Relaxed structures: Lu2S2Te

In Lu2S2Te, a fraction x of the Lu atoms was replaced by Y. Every composition used one cell of 10 atoms with 4 of these sites, and the atoms and the lattice relaxed.

YLu3S4Te2 (C2), relaxed in PBEsol (VASP) (doubtful: it relaxed to a cell whose proportions differ from the given one's by over 8%):
{"group": "C2", "cell": {"a": 6.634, "b": 13.02, "c": 6.631, "beta": 104.66}, "sites": [["Lu", "2a", 0, 0.1696, 0], ["Lu", "2a", 0, 0.8298, 0], ["Lu", "2b", 0, 0.332, 0.5], ["S", "4c", 0.2468, 0.3027, 0.247], ["S", "4c", 0.2472, 0.1996, 0.7511], ["Te", "4c", 0.2421, 0.9985, 0.2513], ["Y", "2b", 0, 0.667, 0.5]]}

YLuS2Te (C2), relaxed in r2SCAN (VASP):
{"group": "C2", "cell": {"a": 6.729, "b": 13.325, "c": 4.139, "beta": 127.95}, "sites": [["Lu", "2a", 0, 0.8322, 0], ["S", "2b", 0, 0.3, 0.5], ["S", "2b", 0, 0.7046, 0.5], ["Te", "2b", 0, 0.997, 0.5], ["Y", "2a", 0, 0.1662, 0]]}

YLuS2Te (started in C2), relaxed in PBEsol (VASP) (doubtful: it relaxed to a cell whose proportions differ from the given one's by over 8%):
{"group": "Imm2", "cell": {"a": 4.081, "b": 5.27, "c": 13.11}, "sites": [["Lu", "2a", 0, 0, 0.169], ["S", "2b", 0, 0.5, 0.1973], ["S", "2b", 0, 0.5, 0.7981], ["Te", "2b", 0, 0.5, 0.503], ["Y", "2a", 0, 0, 0.8327]]}

Y3LuS4Te2 (C2), relaxed in PBEsol (VASP) (doubtful: it relaxed to a cell whose proportions differ from the given one's by over 8%):
{"group": "C2", "cell": {"a": 6.701, "b": 13.179, "c": 6.7, "beta": 104.38}, "sites": [["Lu", "2b", 0, 0.3306, 0.5], ["S", "4c", 0.2467, 0.2014, 0.747], ["S", "4c", 0.2471, 0.301, 0.251], ["Te", "4c", 0.2431, 0.4985, 0.7507], ["Y", "2a", 0, 0.1664, 0], ["Y", "2a", 0, 0.8327, 0], ["Y", "2b", 0, 0.6686, 0.5]]}
